Relaxed crystal structures

ScTe3 (Cmcm), relaxed in r2SCAN:
{"group": "Cmcm", "cell": {"a": 4.267, "b": 25.438, "c": 4.256}, "sites": [["Sc", "4c", 0, 0.1733, 0.25], ["Te", "4c", 0, 0.9218, 0.25], ["Te", "4c", 0, 0.5782, 0.25], ["Te", "4c", 0, 0.2917, 0.25]]}

ScTe3 (Cmcm), relaxed in PBEsol:
{"group": "Cmcm", "cell": {"a": 4.206, "b": 24.602, "c": 4.221}, "sites": [["Sc", "4c", 0, 0.171, 0.25], ["Te", "4c", 0, 0.9242, 0.25], ["Te", "4c", 0, 0.5758, 0.25], ["Te", "4c", 0, 0.2922, 0.25]]}

ScTe2 (Immm), relaxed in r2SCAN:
{"group": "Immm", "cell": {"a": 4.04, "b": 5.911, "c": 13.844}, "sites": [["Sc", "4i", 0, 0, 0.1368], ["Te", "4j", 0.5, 0, 0.2855], ["Te", "4h", 0, 0.2524, 0.5]]}

ScTe2 (P-3m1), relaxed in r2SCAN:
{"group": "P-3m1", "cell": {"a": 4.036, "c": 6.652}, "sites": [["Sc", "1a", 0, 0, 0], ["Te", "2d", "1/3", "2/3", 0.259]]}

ScTeS (Immm), relaxed in r2SCAN:
{"group": "Immm", "cell": {"a": 3.825, "b": 5.656, "c": 13.089}, "sites": [["Sc", "4i", 0, 0, 0.1615], ["S", "4j", 0.5, 0, 0.283], ["Te", "4h", 0, 0.2498, 0.5]]}

ScTe (P-6m2), relaxed in r2SCAN:
{"group": "P-6m2", "cell": {"a": 3.935, "c": 3.826}, "sites": [["Sc", "1a", 0, 0, 0], ["Te", "1d", "1/3", "2/3", 0.5]]}

Sc2TeS (P63/mmc), relaxed in r2SCAN:
{"group": "P6_3/mmc", "cell": {"a": 3.853, "c": 13.103}, "sites": [["Sc", "4f", "1/3", "2/3", 0.1009], ["S", "2a", 0, 0, 0], ["Te", "2d", "1/3", "2/3", 0.75]]}

ScTe3 (P21/m), relaxed in r2SCAN:
{"group": "P2_1/m", "cell": {"a": 6.05, "b": 3.78, "c": 10.999, "beta": 97.33}, "sites": [["Sc", "2e", 0.2811, 0.25, 0.6501], ["Te", "2e", 0.7695, 0.25, 0.5532], ["Te", "2e", 0.4371, 0.25, 0.1871], ["Te", "2e", 0.8765, 0.25, 0.1585]]}

Sc2S (P-3m1), relaxed in r2SCAN:
{"group": "P-3m1", "cell": {"a": 3.52, "c": 5.789}, "sites": [["S", "1a", 0, 0, 0], ["Sc", "2d", "1/3", "2/3", 0.2736]]}
